Relaxed structures: amorphous SiO2/HfO2 with an oxide layer of 75% B and 25% Sc

Each slab has the added oxide between SiO2 below and HfO2 above. Learned potentials melted, quenched and relaxed it. DFT then relaxed only its middle, for up to 12 steps.

A slab (B6Hf24O108Sc2Si24), relaxed in r2SCAN:
164
Lattice="10.5 0 0 0 10.5 0 0 0 28" pbc="T T F"
O 4.816 9.271 5.003
O 5.303 1.534 5.129
O 2.946 6.941 5.226
O 7.318 10.379 5.214
O 1.127 8.597 5.317
O 5.71 4.229 5.43
Si 5.718 0.02 5.576
O 1.994 0.681 5.646
O 5.503 6.865 5.711
Si 4.252 7.87 5.719
O 0.053 6.23 5.793
O 7.854 5.862 5.929
Si 1.434 7.113 5.912
O 9.991 10.393 5.92
Si 5.011 2.874 6.011
O 3.381 3.003 5.977
O 0.699 2.908 6.086
Si 1.025 9.971 6.145
Si 8.499 0.38 6.226
O 8.59 2.023 6.204
Si 6.28 5.552 6.217
Si 2.096 2.129 6.402
Si 9.253 5.872 6.761
Si 9.8 2.844 6.933
O 5.594 0.103 7.2
O 3.852 8.416 7.185
O 9.397 4.352 7.3
O 1.685 7.072 7.531
O 5.571 2.79 7.556
O 1.512 9.627 7.675
O 8.112 10.235 7.669
O 6.005 5.307 7.818
O 2.183 1.842 8.007
O 9.069 6.907 8.024
Si 2.499 8.381 8.067
O 10.091 1.973 8.27
Si 6.66 10.375 8.382
Si 5.738 3.947 8.694
Si 0.985 1.745 9.081
O 6.32 8.99 9.103
O 6.538 1 9.479
O 4.338 4.223 9.502
Si 9.255 7.199 9.616
O 2.904 8.423 9.621
O 10.26 8.47 9.727
O 1.002 0.371 9.896
O 6.73 3.472 9.883
O 1.212 2.943 10.145
O 9.926 5.962 10.431
O 7.849 7.439 10.409
Si 6.58 8.437 10.588
Si 0.033 9.804 10.604
Si 6.374 2.057 10.666
O 9.121 0.021 10.818
O 3.143 6.133 10.784
Si 3.576 7.691 10.909
Si 3.99 4.789 10.966
O 5.184 7.737 10.985
O 4.905 1.975 11.339
Si 1.457 3.27 11.677
O 6.913 9.55 11.724
O 7.486 1.7 11.776
O 3.02 3.791 11.878
O 5.282 5.059 11.888
Si 8.042 0.193 11.998
Si 10.226 5.784 12.022
O 0.647 9.45 12.036
O 0.394 4.32 12.21
O 2.967 8.305 12.264
O 0.766 6.89 12.526
O 1.433 1.949 12.645
O 8.887 5.79 12.901
Si 1.449 8.314 12.855
B 6.07 4.731 12.961
Sc 4.269 2.323 13.131
O 6.081 3.383 13.285
O 8.698 0.13 13.459
O 6.7 5.674 13.678
B 7.911 6.349 13.709
B 1.383 2.137 14.015
O 5.776 1.148 14.103
O 1.415 8.675 14.403
O 8.111 7.386 14.515
O 2.533 2.549 14.648
B 6.269 2.585 14.564
O 4.958 9.403 14.709
O 0.28 2.092 14.805
B 5.383 0.127 15.02
O 1.123 5.141 15.011
O 7.617 2.604 15.072
Hf 8.939 0.982 15.201
O 5.196 3.049 15.337
B 0.12 5.707 15.656
O 10.338 6.983 16.058
Sc 8.268 8.38 16.195
O 7.651 10.382 16.178
Hf 1.431 3.473 16.26
O 5.255 0.413 16.365
O 3.034 7.346 16.366
Hf 1.34 8.563 16.359
O 10.159 9.935 16.428
O 9.928 4.741 16.485
O 2.787 9.938 16.65
Hf 4.528 8.75 16.656
O 3.109 4.41 16.805
O 6.545 5.027 16.778
O 6.408 7.997 16.779
Hf 8.118 3.726 16.95
O 9.344 2.081 17.033
Hf 4.96 3.589 17.215
O 1.42 1.925 17.613
O 6.782 2.533 17.779
Hf 6.452 0.593 18.023
O 8.423 7.274 18.02
Hf 2.949 6.128 18.109
Hf 10.121 0.606 18.163
Hf 2.964 0.708 18.198
Hf 10.092 6.146 18.239
Hf 6.441 6.482 18.193
O 1.224 7.372 18.172
O 4.399 2.042 18.268
O 4.596 7.35 18.318
O 1.223 4.822 18.593
O 4.773 9.949 18.596
O 8.433 4.713 18.672
O 4.799 4.943 18.712
O 1.246 10.049 18.718
O 8.281 10.308 18.68
O 3.014 0.757 20.295
O 6.51 0.753 20.296
O 10.014 0.752 20.301
O 3.016 6.006 20.302
O 6.512 6.003 20.305
O 10.011 6.002 20.305
O 3.009 3.48 20.497
O 6.51 3.479 20.496
O 10.015 3.476 20.496
O 3.01 8.731 20.5
O 6.513 8.726 20.495
O 10.011 8.727 20.492
Hf 1.262 4.591 20.789
Hf 4.761 4.593 20.79
Hf 8.264 4.592 20.787
Hf 1.26 9.843 20.781
Hf 4.763 9.84 20.783
Hf 8.261 9.842 20.782
Hf 3.011 2.004 21.882
Hf 6.51 2.005 21.88
Hf 10.012 2.006 21.883
Hf 3.011 7.256 21.886
Hf 6.513 7.254 21.887
Hf 10.012 7.259 21.884
O 1.269 0.71 22.255
O 4.763 0.71 22.254
O 8.255 0.714 22.252
O 1.26 3.151 22.315
O 4.757 3.151 22.31
O 8.263 3.153 22.307
O 1.268 5.963 22.259
O 4.762 5.96 22.264
O 8.264 5.962 22.26
O 1.257 8.404 22.309
O 4.763 8.4 22.308
O 8.262 8.404 22.308

A slab (B6Hf24O108Sc2Si24), relaxed in r2SCAN:
164
Lattice="10.5 0 0 0 10.5 0 0 0 29" pbc="T T F"
O 3.835 1.949 5.446
O 5.42 7.312 5.444
O 4.566 9.791 5.528
O 7.179 9.641 5.606
O 4.214 4.76 5.693
O 2.009 0.063 5.879
O 0.617 8.298 5.936
O 9.753 10.49 5.937
O 2.869 7.014 5.983
Si 5.799 8.831 6.011
Si 3.579 0.453 6.089
O 0.619 5.64 6.072
Si 4.319 6.324 6.188
O 7.817 1.751 6.295
Si 3.627 3.347 6.292
Si 8.202 0.136 6.418
Si 0.658 9.84 6.434
O 2.006 3.444 6.469
Si 1.352 7.005 6.532
O 9.778 3.491 6.58
Si 0.667 4.243 6.902
Si 8.435 2.931 7.28
O 5.976 8.555 7.604
O 3.978 0.544 7.667
O 4.425 3.103 7.687
O 7.401 4.099 7.803
O 4.625 6.351 7.791
O 0.725 9.852 8.043
O 8.092 10.269 8.012
O 1.272 7.04 8.165
Si 4.677 1.736 8.526
O 0.771 4.534 8.5
O 8.822 2.155 8.646
Si 5.634 7.336 8.617
O 6.238 1.427 8.85
Si 7.788 0.97 9.061
O 6.863 6.361 9.066
Si 7.105 4.766 9.288
Si 1.144 5.907 9.338
Si 1.129 9.999 9.579
O 3.861 1.818 9.883
O 4.974 8.089 9.876
O 2.502 9.18 9.873
O 5.752 4.194 10.019
O 1.244 1.054 10.125
O 2.585 5.733 10.087
O 7.811 0.105 10.407
O 8.296 4.386 10.387
O 0.109 6.335 10.537
O 10.419 9.403 10.47
Si 3.811 8.794 10.754
Si 4.097 1.334 11.396
O 4.31 10.216 11.397
Si 5.386 4.007 11.599
Si 2.984 6.037 11.64
Si 1.317 1.484 11.7
O 8.168 2.088 11.771
O 3.444 7.6 11.81
Si 7.919 0.496 11.949
O 5.206 2.414 11.926
Si 8.149 3.685 11.867
O 0.39 2.767 12.042
O 4.174 4.983 12.044
Si 10.436 9.517 12.093
O 2.798 1.835 12.194
Si 0.22 6.594 12.185
O 6.759 4.333 12.437
O 1.642 5.817 12.542
O 0.931 0.191 12.573
O 0.519 8.134 12.606
O 8.998 10.014 12.627
O 6.596 0.206 12.792
O 9.407 6.261 13.029
B 10.479 3.4 13.177
O 9.178 3.871 13.153
B 6.034 0.977 13.751
O 4.753 0.634 14.079
O 0.747 3.69 14.26
O 6.726 1.982 14.361
Sc 8.421 5.597 14.654
O 6.309 5.247 15.036
B 4.237 0.804 15.33
B 1.052 3.012 15.418
O 0.467 1.778 15.541
O 3.174 0.138 15.789
B 5.236 5.586 15.812
Hf 6.339 3.147 15.855
O 8.894 6.873 16.018
O 8.271 3.898 16.057
O 4.701 6.773 16.142
O 4.873 1.622 16.269
O 1.84 3.589 16.366
O 4.679 4.4 16.381
B 0.508 0.956 16.636
O 10.065 0.045 16.895
O 1.487 1.22 17.621
Hf 3.775 7.725 17.642
O 4.963 9.352 17.601
Hf 3.159 4.091 17.749
Hf 3.536 0.435 17.778
O 6.846 2.521 17.788
O 7.198 5.773 17.86
O 2.474 6.027 17.937
Hf 8.615 7.334 17.871
O 2.373 9.158 17.883
O 7.759 9.213 17.965
Hf 8.439 4.017 18.061
Sc 8.738 0.556 18.313
O 3.708 2.347 18.535
O 9.674 2.513 18.488
O 9.761 5.434 18.53
O 10.367 7.803 18.795
O 4.781 4.369 19.224
O 4.905 7.426 19.24
Hf 1.004 6.009 19.346
Hf 6.211 9.334 19.289
O 4.966 0.487 19.421
Hf 0.893 2.015 19.413
Hf 1.052 9.31 19.403
Hf 5.659 2.377 19.457
Hf 6.109 5.826 19.51
O 1.735 4.01 19.554
O 10.196 0.316 19.657
O 2.262 0.499 19.91
O 7.385 0.563 19.871
O 7.351 4.019 19.891
O 7.451 7.496 19.884
O 2.125 7.593 19.988
O 0.987 2.274 21.533
O 6.233 2.29 21.532
O 0.991 5.777 21.534
O 6.236 5.78 21.532
O 0.984 9.283 21.527
O 6.234 9.277 21.525
O 3.511 2.284 21.731
O 8.761 2.283 21.727
O 3.514 5.781 21.728
O 8.766 5.778 21.721
O 3.511 9.282 21.72
O 8.758 9.279 21.731
Hf 2.396 0.531 22.014
Hf 7.649 0.532 22.013
Hf 2.398 4.032 22.019
Hf 7.645 4.032 22.017
Hf 2.399 7.532 22.011
Hf 7.648 7.527 22.013
Hf 4.982 2.283 23.118
Hf 10.232 2.279 23.115
Hf 4.984 5.782 23.117
Hf 10.232 5.778 23.114
Hf 4.982 9.281 23.108
Hf 10.235 9.278 23.113
O 1.026 0.527 23.487
O 3.835 0.53 23.539
O 6.275 0.533 23.48
O 9.086 0.532 23.541
O 1.025 4.027 23.489
O 3.835 4.035 23.548
O 6.276 4.035 23.491
O 9.084 4.032 23.543
O 1.026 7.534 23.481
O 3.835 7.535 23.538
O 6.276 7.532 23.484
O 9.085 7.525 23.541

A slab (B6Hf24O108Sc2Si24), relaxed in r2SCAN:
164
Lattice="10.5 0 0 0 10.5 0 0 0 29" pbc="T T F"
O 3.696 0.195 5.41
O 1.957 2.213 5.448
O 0.95 10.071 5.497
O 6.264 9.827 5.611
O 7.103 7.134 5.784
O 8.821 9.131 5.793
Si 2.177 0.62 5.871
O 6.562 4.452 5.878
O 9.173 5.46 5.874
O 1.336 4.87 5.965
O 0.394 7.495 6.125
O 3.919 3.954 6.223
Si 7.304 8.705 6.239
Si 5.102 0.3 6.267
Si 2.313 3.588 6.314
Si 7.601 5.665 6.321
Si 10.387 9.056 6.281
O 5.554 1.892 6.387
Si 0.138 5.901 6.475
Si 5.445 3.518 6.681
O 2.238 0.575 7.479
O 10.259 9.547 7.824
O 4.855 10.169 7.751
O 2.057 3.175 7.862
O 7.612 5.646 7.943
O 6.982 8.707 7.852
O 0.058 5.784 8.09
O 5.776 3.847 8.271
Si 1.889 1.726 8.546
Si 5.565 8.991 8.617
O 4.657 7.613 8.656
O 0.335 1.472 8.943
O 1.959 7.285 8.918
Si 6.919 4.729 9.075
Si 10.296 10.442 9.153
Si 0.622 6.51 9.43
Si 3.418 7.317 9.684
O 8.819 0.287 9.787
O 2.914 1.474 9.838
O 9.823 7.246 10.085
O 5.984 9.475 10.093
O 0.71 9.712 10.201
O 3.657 5.816 10.31
O 6.867 4.792 10.571
O 1.107 5.604 10.693
O 3.394 8.435 10.796
O 7.271 1.939 11.243
O 2.416 3.53 11.207
O 7.475 7.534 11.199
Si 8.413 0.784 11.274
Si 3.279 2.189 11.305
Si 2.542 5.121 11.262
Si 8.953 6.9 11.4
Si 6.692 8.931 11.445
Sc 2.196 9.845 11.362
O 4.81 2.648 11.623
O 8.995 5.297 11.715
O 7.762 9.999 12.017
O 9.644 1.387 12.127
O 2.755 1.125 12.393
Si 6.263 2.538 12.361
O 5.516 8.761 12.513
O 2.844 5.457 12.819
O 9.565 7.514 12.794
O 6.913 3.924 13.014
Si 8.421 4.545 13.015
O 1.462 9.336 13.057
B 9.976 2.098 13.265
O 9.416 3.364 13.506
O 6.102 1.567 13.659
Si 4.816 8.75 13.944
B 9.406 6.943 14.004
O 3.655 7.651 14.009
O 0.365 1.586 14.15
O 8.517 5.806 14.164
Si 3.344 6.106 14.186
Hf 1.796 0.194 14.31
O 4.043 10.147 14.283
O 4.784 5.481 14.704
O 5.979 8.412 15.006
O 9.986 7.483 15.104
Hf 4.951 1.236 15.223
O 2.112 6 15.234
B 5.457 4.509 15.395
O 2.947 1.63 15.543
O 5.067 3.269 15.678
B 1.357 5.074 15.867
Sc 6.888 7.018 15.906
O 1.506 9.729 16.041
O 6.632 4.931 16.07
O 0.024 5.348 16.145
O 1.885 3.906 16.258
B 10.039 6.798 16.346
O 5.431 0.116 16.745
Si 2.381 2.494 16.791
O 8.686 6.568 16.85
O 9.255 2.581 17.077
Hf 8.596 4.553 17.066
B 8.176 1.815 17.44
O 0.339 7.373 17.456
O 1.187 1.806 17.624
O 6.963 2.523 17.644
O 4.085 5.336 17.613
O 6.438 7.767 17.708
O 3.485 7.882 17.664
Hf 1.787 8.878 17.701
O 3.676 2.622 17.841
O 8.194 0.595 18.022
Hf 5.008 9.22 18.083
Hf 5.392 4.057 18.185
O 7.318 4.979 18.535
O 3.046 10.261 18.552
O 9.97 4.632 18.652
Hf 0.07 2.751 19.03
Hf 3.548 6.382 19.265
Hf 0.196 6.505 19.417
Hf 6.898 6.719 19.448
O 5.424 0.109 19.51
Hf 3.552 1.405 19.473
Hf 6.98 1.358 19.483
O 1.853 5.402 19.491
O 1.614 7.982 19.739
O 5.329 2.634 19.82
O 5.242 5.324 19.792
O 8.768 2.431 19.922
O 8.773 7.415 19.853
O 5.183 7.906 19.878
O 1.847 2.493 19.973
O 7.029 6.618 21.548
O 0.023 1.368 21.553
O 3.52 1.368 21.552
O 7.025 1.368 21.552
O 0.025 6.617 21.551
O 3.528 6.619 21.552
O 7.03 3.897 21.749
O 0.028 9.146 21.746
O 3.528 9.147 21.746
O 7.026 9.146 21.743
O 0.028 3.896 21.75
O 3.529 3.896 21.752
Hf 1.777 2.784 22.038
Hf 5.28 2.786 22.036
Hf 8.778 2.783 22.038
Hf 1.778 8.035 22.033
Hf 5.277 8.034 22.032
Hf 8.777 8.034 22.031
Hf 0.026 0.12 23.136
Hf 3.526 0.121 23.136
Hf 7.026 0.118 23.135
Hf 0.028 5.37 23.138
Hf 3.529 5.37 23.138
Hf 7.03 5.373 23.136
O 1.775 1.415 23.51
O 5.274 1.417 23.508
O 8.776 1.417 23.513
O 1.778 6.665 23.506
O 5.28 6.666 23.505
O 8.777 6.669 23.509
O 1.777 4.224 23.566
O 5.281 4.226 23.563
O 8.778 4.227 23.563
O 1.776 9.475 23.558
O 5.277 9.474 23.559
O 8.775 9.475 23.555

A slab (B6Hf24O108Sc2Si24), relaxed in r2SCAN:
164
Lattice="10.5 0 0 0 10.5 0 0 0 29" pbc="T T F"
O 6.327 1.685 5.447
O 8.274 3.358 5.366
O 5.627 4.313 5.681
O 10.084 5.055 5.775
O 4.597 10.316 5.807
O 1.891 0.118 5.906
Si 6.782 3.162 5.938
O 0.167 2.249 6.081
Si 9.652 3.538 6.222
O 1.067 7.062 6.228
O 9.02 7.674 6.248
O 9.786 10.264 6.207
O 7.184 9.766 6.31
Si 5.993 0.391 6.375
O 3.271 8.268 6.447
O 3.303 5.57 6.523
Si 3.222 9.884 6.528
Si 0.534 0.724 6.61
Si 10.114 6.482 6.586
Si 8.67 9.215 6.738
Si 4.653 4.762 6.947
Si 2.508 6.942 6.94
O 6.888 3.154 7.566
O 4.352 3.371 7.784
O 9.363 3.619 7.805
O 5.704 0.952 7.899
O 5.41 5.811 7.913
O 3.261 10.345 8.08
O 0.81 0.624 8.239
O 9.987 6.098 8.178
Si 5.638 2.513 8.372
O 8.748 9.251 8.36
O 2.224 7.022 8.532
Si 9.175 4.836 8.844
O 6.569 7.898 8.857
Si 2.168 0.381 9.129
O 7.698 5.417 9.108
Si 6.348 6.304 9.113
O 2.255 2.008 9.613
Si 7.796 8.752 9.556
O 5.74 2.795 9.921
O 2.053 4.802 9.949
Si 2.094 6.442 10.01
O 9.506 4.031 10.211
O 7.098 10.015 10.297
O 2.429 10.111 10.523
Si 2.157 3.284 10.617
O 8.689 7.813 10.551
O 5.897 5.992 10.655
O 3.462 6.899 10.729
O 0.846 7.26 10.667
Si 5.052 2.655 11.377
O 3.525 3.136 11.463
Si 9.922 7.258 11.465
O 5.17 8.862 11.62
Si 6.13 10.184 11.587
O 5.283 1.075 11.687
O 0.932 3.337 11.7
Si 10.025 4.158 11.74
O 9.884 5.739 11.946
Si 4.06 7.724 11.97
O 0.553 9.802 12.145
Si 2.176 9.956 12.141
Si 5.916 5.44 12.169
O 5.752 3.828 12.267
O 2.811 8.494 12.621
O 7.14 10.204 12.84
O 4.77 6.515 12.892
O 9.788 8.021 12.903
O 9.233 3.618 13.062
O 7.069 5.754 13.241
B 0.093 9.071 13.203
O 2.65 0.443 13.296
B 9.038 4.215 14.279
Si 6.885 10.012 14.412
O 0.506 9.329 14.47
O 6.284 8.54 14.649
O 9.545 5.45 14.652
Hf 6.156 6.657 14.802
O 5.735 0.564 14.869
O 8.275 10.172 15.193
Sc 2.382 10.32 15.203
O 8.401 3.507 15.281
B 9.218 6.408 15.563
O 3.452 8.795 15.848
O 4.66 6.225 15.926
O 10.134 7.301 16.033
B 5.134 0.632 16.088
O 7.855 6.511 16.05
Hf 9.809 9.494 16.141
O 3.84 1.067 16.21
O 0.696 0.334 16.438
B 9.07 3.307 16.459
O 10.374 3.075 16.589
O 5.87 0.367 17.234
Hf 3.687 7.443 17.206
O 2.081 5.976 17.54
O 8.299 3.265 17.641
O 2.607 3.597 17.708
O 8.946 0.631 17.829
O 5.559 2.913 17.92
B 2.866 4.896 17.939
O 5.664 7.934 17.894
O 9.012 8.511 17.862
O 1.845 8.568 17.886
Hf 0.229 1.699 18.056
Sc 0.435 7.112 18.115
Hf 7.143 1.592 18.244
Hf 3.715 1.94 18.159
Hf 7.538 7.013 18.198
O 2.01 1.017 18.45
O 9.362 5.888 18.539
O 4.039 5.356 18.561
O 6.972 5.413 19.213
O 4.048 0.159 19.277
Hf 5.376 4.18 19.487
Hf 8.824 4.215 19.476
Hf 5.456 9.297 19.465
Hf 2.06 9.708 19.495
Hf 9.02 9.668 19.543
O 7.122 0.14 19.621
O 10.367 2.981 19.644
O 0.182 0.196 19.688
O 7.223 2.885 19.927
O 0.199 8.132 19.914
O 7.353 8.106 19.9
O 3.729 8.217 19.863
O 3.937 2.836 19.972
O 1.975 4.075 21.577
O 5.477 4.079 21.578
O 8.968 4.08 21.579
O 1.975 9.324 21.572
O 5.476 9.328 21.574
O 8.967 9.328 21.573
O 1.978 1.549 21.768
O 5.48 1.551 21.773
O 8.978 1.552 21.771
O 1.978 6.798 21.77
O 5.478 6.8 21.774
O 8.976 6.801 21.771
Hf 0.228 2.664 22.059
Hf 3.728 2.664 22.059
Hf 7.228 2.669 22.062
Hf 0.228 7.912 22.055
Hf 3.729 7.913 22.056
Hf 7.227 7.918 22.059
Hf 1.978 0.076 23.155
Hf 5.479 0.078 23.159
Hf 8.977 0.079 23.157
Hf 1.978 5.327 23.159
Hf 5.479 5.328 23.163
Hf 8.976 5.329 23.162
O 0.227 4.033 23.53
O 3.728 4.033 23.532
O 7.226 4.035 23.541
O 0.225 9.283 23.525
O 3.727 9.282 23.527
O 7.226 9.284 23.535
O 0.229 1.224 23.584
O 3.727 1.223 23.585
O 7.229 1.226 23.585
O 0.228 6.475 23.585
O 3.727 6.475 23.587
O 7.229 6.477 23.588

A slab (B6Hf24O108Sc2Si24), relaxed in r2SCAN:
164
Lattice="10.5 0 0 0 10.5 0 0 0 29" pbc="T T F"
O 10.432 10.447 5.18
O 2.629 0.649 5.281
O 0.204 5.222 5.278
O 7.85 9.579 5.303
O 2.8 4.302 5.398
O 0.784 2.546 5.459
O 5.471 4.987 5.51
O 8.093 5.905 5.469
O 9.876 7.841 5.632
O 6.049 7.687 5.662
O 5.212 10.276 5.677
Si 1.084 0.961 5.762
Si 1.238 4.073 5.859
Si 9.383 9.387 5.873
O 4.524 2.376 5.993
Si 6.55 6.152 5.976
Si 9.622 6.257 5.979
Si 4.026 0.804 6.149
Si 4.257 4.004 6.093
Si 6.425 9.243 6.061
O 1.032 0.646 7.349
O 1.184 4.244 7.471
O 9.28 9.691 7.478
O 6.723 6.075 7.571
O 9.85 6.064 7.597
O 3.598 0.367 7.683
O 4.113 4.438 7.65
O 6.734 9.429 7.663
Si 8.024 10.09 8.427
Si 2.177 0.593 8.472
O 7.815 1.216 8.517
Si 0.467 5.274 8.491
O 5.628 2.714 8.797
Si 4.722 4.027 9.086
Si 6.336 6.483 9.063
O 1.576 6.264 9.164
O 2.281 1.933 9.316
O 5.294 7.72 9.351
Si 6.93 2.115 9.542
O 1.768 9.906 9.495
O 10.413 4.377 9.731
O 5.62 5.192 9.706
O 7.683 6.721 9.917
O 8.125 9.519 9.921
O 7.786 3.301 10.259
O 3.646 3.803 10.269
O 6.37 1.158 10.719
Si 2.801 2.509 10.724
Si 1.85 6.655 10.727
Si 4.754 7.863 10.891
O 3.406 6.971 11.042
Si 1.196 9.559 10.981
O 1.007 7.97 11.065
Si 0.432 4.14 11.264
O 10.211 10.103 11.33
O 4.529 9.381 11.405
Si 8.716 9.502 11.431
O 1.485 2.943 11.531
Si 7.502 6.813 11.538
O 3.711 1.533 11.619
O 1.232 5.493 11.679
Si 8.066 3.76 11.806
O 5.952 7.264 11.817
O 8.542 7.983 12.004
O 9.652 3.702 12.132
O 7.711 5.314 12.108
O 2.21 10.117 12.076
Si 3.804 0.044 12.301
Si 6.755 1.131 12.284
O 7.916 0.002 12.442
O 7.275 2.631 12.707
O 5.459 0.609 13.134
O 5.563 5.209 13.815
O 3.572 10.266 14.031
B 5.802 6.45 14.315
O 6.865 7.225 14.324
O 4.705 2.575 14.778
O 1.306 9.962 14.839
O 9.115 1.215 15.017
B 2.613 9.946 15.002
B 8.183 0.261 15.244
Hf 4.954 0.756 15.302
O 4.712 6.71 15.262
Hf 4.761 4.371 15.394
O 6.85 0.384 15.538
O 8.807 9.516 15.501
O 9.224 6.469 15.898
Sc 7.849 7.83 15.904
O 1.16 6.555 16.023
Hf 10.467 0.211 16.092
O 2.88 4.339 16.112
O 3.28 9.874 16.219
B 4.764 7.51 16.376
B 10.399 6.466 16.501
O 5.852 8.266 16.702
O 7.784 2.836 16.816
O 6.243 4.681 16.823
B 7.433 4.061 17.213
O 3.683 7.408 17.196
O 1.252 1.46 17.253
O 4.288 1.671 17.262
Hf 2.659 2.878 17.541
Hf 2.166 5.87 17.618
O 9.315 0.743 17.747
O 0.646 9.244 17.672
O 10.407 6.355 17.965
O 8.216 8.36 18.079
Hf 2.712 9.015 18.12
O 1.106 4.201 18.29
O 3.859 4.796 18.334
O 7.993 4.601 18.384
Hf 7.911 1.875 18.57
Hf 6.278 8.68 18.752
O 4.521 9.755 18.767
Hf 5.68 4.856 19.004
O 6.068 6.747 19.015
O 6.079 2.79 19.059
Hf 9.899 8.229 19.085
Hf 0.341 0.926 19.151
O 2.138 7.238 19.16
Sc 4.707 1.304 19.309
Hf 9.895 4.777 19.342
O 7.051 0.084 19.353
O 2.992 2.599 19.471
O 9.527 2.636 19.546
O 2.103 10.325 19.563
O 9.771 10.024 19.977
O 9.189 6.584 20.132
O 6.193 8.479 20.906
O 0.863 4.867 20.988
O 6.143 5.037 21.062
O 0.957 1.452 21.158
O 0.92 8.272 21.181
O 3.432 8.401 21.199
O 3.449 1.283 21.345
O 6.244 1.435 21.256
O 3.51 4.939 21.259
Hf 2.609 3.146 21.486
O 8.704 4.639 21.548
Hf 2.403 6.601 21.505
Hf 7.436 10.095 21.492
Hf 2.321 10.097 21.569
Hf 7.645 6.466 21.676
O 8.68 8.491 21.719
O 8.755 1.007 22.144
Hf 7.557 2.944 22.634
Hf 4.92 8.374 22.613
Hf 10.283 4.825 22.732
Hf 5.039 5.074 22.767
Hf 10.342 8.166 22.77
Hf 4.971 1.187 22.866
Hf 0.016 1.487 22.865
O 4.196 3.151 22.937
O 1.28 3.15 23.012
O 6.268 6.903 23.05
O 1.089 6.577 23.074
O 3.776 6.691 23.103
O 6.215 9.91 23.062
O 9.149 6.517 23.193
O 3.665 10.034 23.175
O 0.688 10.062 23.218
O 9.367 3.097 23.574
O 6.728 4.43 23.554
O 6.497 1.878 23.874

A slab (B6Hf24O108Sc2Si24), relaxed in r2SCAN:
164
Lattice="10.5 0 0 0 10.5 0 0 0 29" pbc="T T F"
O 8.019 7.15 5.362
O 6.321 9.27 5.467
O 5.318 6.712 5.613
O 8.17 0.663 5.817
O 4.869 4.063 5.754
Si 6.573 7.713 5.94
O 5.598 1.404 5.989
O 0.346 6.641 6.009
O 3.066 2.214 6.167
Si 6.651 0.181 6.254
O 2.818 5.676 6.26
O 0.367 1.914 6.405
Si 4.449 5.534 6.354
Si 9.285 6.987 6.4
Si 4.62 2.615 6.487
O 8.524 3.012 6.586
Si 9.27 1.555 6.682
O 1.88 10.378 6.732
Si 1.857 1.486 6.964
Si 1.638 6.504 7.011
O 9.398 8.479 7.053
O 8.886 5.684 7.283
O 2.342 7.92 7.33
O 6.735 7.722 7.559
Si 8.494 4.187 7.699
O 4.791 5.529 7.949
O 6.513 10.289 7.852
O 9.37 0.597 8.005
Si 1.972 9.331 7.965
O 4.869 2.918 8.088
Si 9.541 9.507 8.309
O 7.057 4.287 8.399
O 1.124 5.967 8.477
O 2.27 1.735 8.552
O 9.59 3.572 8.727
Si 5.484 4.293 8.744
Si 6.81 8.898 8.669
O 0.569 9.319 8.802
O 3.149 9.835 8.957
O 8.348 8.998 9.27
Si 3.103 0.833 9.636
O 5.932 8.614 9.983
O 4.561 1.385 10.139
Si 1.012 5.517 10.058
Si 9.377 3.64 10.336
O 5.228 4.624 10.304
O 9.947 2.139 10.63
O 10.018 5.131 10.59
O 1.799 4.185 10.658
O 7.01 0.315 10.829
O 1.524 6.831 10.83
O 2.287 0.788 11.015
O 8.008 3.694 11.237
O 4.146 6.972 11.177
Si 5.611 1.046 11.323
Si 5.3 5.817 11.416
Si 6.399 9.363 11.362
O 6.802 6.372 11.532
Si 2.683 7.331 11.827
B 1.761 3.634 11.946
O 2.337 8.874 12.124
O 5.115 10.146 12.075
Si 10.195 1.727 12.17
O 6.072 2.261 12.271
Si 1.905 10.411 12.308
O 0.294 0.246 12.436
O 7.266 8.501 12.397
B 7.434 7.118 12.524
O 0.748 2.926 12.556
Si 7.544 2.901 12.587
O 2.836 3.842 12.745
O 4.977 5.242 12.899
O 8.773 1.876 12.956
O 2.626 6.468 13.209
Si 3.482 5.114 13.493
O 8.129 6.59 13.539
O 2.562 0.579 13.634
O 7.368 3.791 13.93
B 1.807 0.511 14.789
O 3.535 4.819 15.056
B 6.868 3.65 15.198
O 1.332 9.806 15.19
O 9.039 8.712 15.308
Sc 8.504 6.581 15.439
O 1.535 1.681 15.476
O 5.856 2.721 15.459
B 7.715 8.933 15.713
O 7.229 10.215 15.814
O 7.055 7.788 16.023
O 7.443 4.404 16.201
Hf 3.687 3.366 16.31
O 0.063 6.812 16.45
Hf 0.164 8.888 16.488
Hf 5.983 0.964 16.622
O 3.961 1.309 16.594
O 9.992 3.909 16.877
O 10.033 0.271 17.095
Hf 0.405 2.119 17.069
O 1.988 3.705 17.41
O 4.82 4.128 17.634
O 1.996 9.165 17.813
Hf 0.551 5.414 17.916
O 5.233 9.989 17.863
O 6.681 2.154 18.072
Hf 8.249 3.792 18.057
O 9.156 8.704 18.136
Hf 3.273 0.308 18.273
O 2.495 6.165 18.339
O 9.001 5.666 18.413
O 1.574 1.423 18.538
O 9.29 2.117 18.596
Hf 9.221 0.096 19.011
B 3.564 5.924 19.15
Hf 5.439 3.268 19.308
O 6.921 7.196 19.322
O 3.949 1.904 19.405
O 0.417 7.05 19.419
Hf 2.116 8.056 19.439
Hf 5.694 8.664 19.386
Sc 2.147 3.119 19.484
O 4.132 7.12 19.52
Hf 8.871 7.346 19.531
O 7.156 4.243 19.738
O 0.599 4.367 19.71
O 3.77 4.704 19.817
O 7.364 9.893 19.826
O 3.689 9.606 19.875
O 0.284 9.87 19.921
O 2.056 3.25 21.498
O 5.551 3.251 21.501
O 9.061 3.254 21.5
O 2.051 8.501 21.493
O 5.561 8.502 21.494
O 9.056 8.503 21.493
O 2.06 0.529 21.681
O 5.554 0.53 21.687
O 9.057 0.529 21.687
O 2.057 5.775 21.691
O 5.556 5.777 21.689
O 9.054 5.778 21.689
Hf 0.305 4.659 21.983
Hf 3.806 4.658 21.983
Hf 7.305 4.662 21.98
Hf 0.308 9.91 21.974
Hf 3.806 9.912 21.972
Hf 7.306 9.912 21.975
Hf 2.058 1.994 23.079
Hf 5.555 1.994 23.082
Hf 9.059 1.994 23.08
Hf 2.056 7.245 23.078
Hf 5.557 7.246 23.078
Hf 9.056 7.249 23.078
O 0.305 8.539 23.448
O 3.804 8.536 23.44
O 7.308 8.541 23.45
O 0.31 0.845 23.5
O 3.806 0.842 23.507
O 7.306 0.848 23.503
O 0.31 3.287 23.458
O 3.802 3.285 23.457
O 7.306 3.288 23.451
O 0.304 6.097 23.506
O 3.808 6.095 23.509
O 7.304 6.098 23.507
